Relaxed structures: Zr10Ga3Bi3

The amount of Ta in Zr10Ga3Bi3 was varied, by putting it in place of one Zr atom (next to 3 Bi, 3 Ga and 2 Zr) in cells of 32 and 16 atoms. In each cell the atoms and the lattice relaxed.

Zr10Ga3Bi3 (P-62m), relaxed in HSE06:
{"group": "P-62m", "cell": {"a": 8.373, "c": 5.748}, "sites": [["Bi", "3g", 0, 0.3979, 0.5], ["Ga", "3f", 0, 0.6143, 0], ["Zr", "3f", 0, 0.2525, 0], ["Zr", "3g", 0, 0.7573, 0.5], ["Zr", "4h", "1/3", "2/3", 0.2396]]}

Ta substituting for Zr (next to 3 Bi, 3 Ga and 2 Zr) in Zr10Ga3Bi3 (P-62m), 5% Ta, relaxed in r2SCAN:
{"group": "P3", "cell": {"a": 8.382, "c": 11.481}, "sites": [["Bi", "3d", 0.0007, 0.3988, 0.7504], ["Bi", "3d", 0.0019, 0.3998, 0.2481], ["Ga", "3d", 0.0003, 0.6154, 0.4992], ["Ga", "3d", 0.0026, 0.6156, 0.0031], ["Ta", "1b", "1/3", "2/3", 0.1188], ["Zr", "1b", "1/3", "2/3", 0.3773], ["Zr", "1b", "1/3", "2/3", 0.6185], ["Zr", "1b", "1/3", "2/3", 0.8839], ["Zr", "1c", "2/3", "1/3", 0.1197], ["Zr", "1c", "2/3", "1/3", 0.3799], ["Zr", "1c", "2/3", "1/3", 0.6189], ["Zr", "1c", "2/3", "1/3", 0.8815], ["Zr", "3d", 0.0002, 0.2524, 0.4996], ["Zr", "3d", 0.0005, 0.2542, 0.0011], ["Zr", "3d", 0.2417, 0.2415, 0.7506], ["Zr", "3d", 0.2427, 0.2426, 0.2483]]}

Ta substituting for Zr (next to 3 Bi, 3 Ga and 2 Zr) in Zr10Ga3Bi3 (P-62m), 5% Ta, relaxed in PBEsol:
{"group": "P3", "cell": {"a": 8.307, "c": 11.36}, "sites": [["Bi", "3d", 0.0006, 0.3999, 0.7503], ["Bi", "3d", 0.0019, 0.4009, 0.2482], ["Ga", "3d", 0.0001, 0.6145, 0.4993], ["Ga", "3d", 0.0026, 0.6147, 0.0029], ["Ta", "1b", "1/3", "2/3", 0.1186], ["Zr", "1b", "1/3", "2/3", 0.3779], ["Zr", "1b", "1/3", "2/3", 0.6182], ["Zr", "1b", "1/3", "2/3", 0.8836], ["Zr", "1c", "2/3", "1/3", 0.1196], ["Zr", "1c", "2/3", "1/3", 0.3802], ["Zr", "1c", "2/3", "1/3", 0.6187], ["Zr", "1c", "2/3", "1/3", 0.8818], ["Zr", "3d", 0.0003, 0.252, 0.4996], ["Zr", "3d", 0.0004, 0.2534, 0.001], ["Zr", "3d", 0.2398, 0.2397, 0.7505], ["Zr", "3d", 0.2408, 0.2406, 0.2487]]}

Ta substituting for Zr (next to 3 Bi, 3 Ga and 2 Zr) in Zr10Ga3Bi3 (P-62m), 5% Ta, relaxed in HSE06:
{"group": "P3", "cell": {"a": 8.356, "c": 11.447}, "sites": [["Bi", "3d", 0.0008, 0.3984, 0.7504], ["Bi", "3d", 0.0017, 0.3994, 0.2483], ["Ga", "3d", 0.0004, 0.6144, 0.4993], ["Ga", "3d", 0.0023, 0.6146, 0.0028], ["Ta", "1b", "1/3", "2/3", 0.1193], ["Zr", "1b", "1/3", "2/3", 0.3768], ["Zr", "1b", "1/3", "2/3", 0.6191], ["Zr", "1b", "1/3", "2/3", 0.8834], ["Zr", "1c", "2/3", "1/3", 0.1201], ["Zr", "1c", "2/3", "1/3", 0.3795], ["Zr", "1c", "2/3", "1/3", 0.6195], ["Zr", "1c", "2/3", "1/3", 0.8808], ["Zr", "3d", 0.0001, 0.2524, 0.4996], ["Zr", "3d", 0.0005, 0.2539, 0.0011], ["Zr", "3d", 0.2429, 0.2426, 0.7506], ["Zr", "3d", 0.2436, 0.2435, 0.2484]]}

Ta substituting for Zr (next to 3 Bi, 3 Ga and 2 Zr) in Zr10Ga3Bi3 (P-62m), 10% Ta, relaxed in r2SCAN:
{"group": "P3", "cell": {"a": 8.364, "c": 5.715}, "sites": [["Bi", "3d", 0.0648, 0.734, 0.5029], ["Ga", "3d", 0.0509, 0.3303, 0.9953], ["Ta", "1a", 0, 0, 0.7644], ["Zr", "1a", 0, 0, 0.2391], ["Zr", "1b", "1/3", "2/3", 0.2385], ["Zr", "1b", "1/3", "2/3", 0.7611], ["Zr", "3d", 0.4128, 0.3326, 0.9984], ["Zr", "3d", 0.4248, 0.0911, 0.5023]]}

Ta substituting for Zr (next to 3 Bi, 3 Ga and 2 Zr) in Zr10Ga3Bi3 (P-62m), 10% Ta, relaxed in PBEsol:
{"group": "P3", "cell": {"a": 8.29, "c": 5.656}, "sites": [["Bi", "3d", 0.0659, 0.7348, 0.5029], ["Ga", "3d", 0.0519, 0.3304, 0.9956], ["Ta", "1a", 0, 0, 0.7645], ["Zr", "1a", 0, 0, 0.2391], ["Zr", "1b", "1/3", "2/3", 0.238], ["Zr", "1b", "1/3", "2/3", 0.7615], ["Zr", "3d", 0.4137, 0.3327, 0.9987], ["Zr", "3d", 0.4264, 0.0928, 0.5018]]}

Ta substituting for Zr (next to 3 Bi, 3 Ga and 2 Zr) in Zr10Ga3Bi3 (P-62m), 10% Ta, relaxed in HSE06:
{"group": "P3", "cell": {"a": 8.338, "c": 5.697}, "sites": [["Bi", "3d", 0.0644, 0.7335, 0.5027], ["Ga", "3d", 0.0519, 0.3304, 0.9957], ["Ta", "1a", 0, 0, 0.7632], ["Zr", "1a", 0, 0, 0.2401], ["Zr", "1b", "1/3", "2/3", 0.2397], ["Zr", "1b", "1/3", "2/3", 0.7602], ["Zr", "3d", 0.4135, 0.3329, 0.9985], ["Zr", "3d", 0.4239, 0.0901, 0.5021]]}
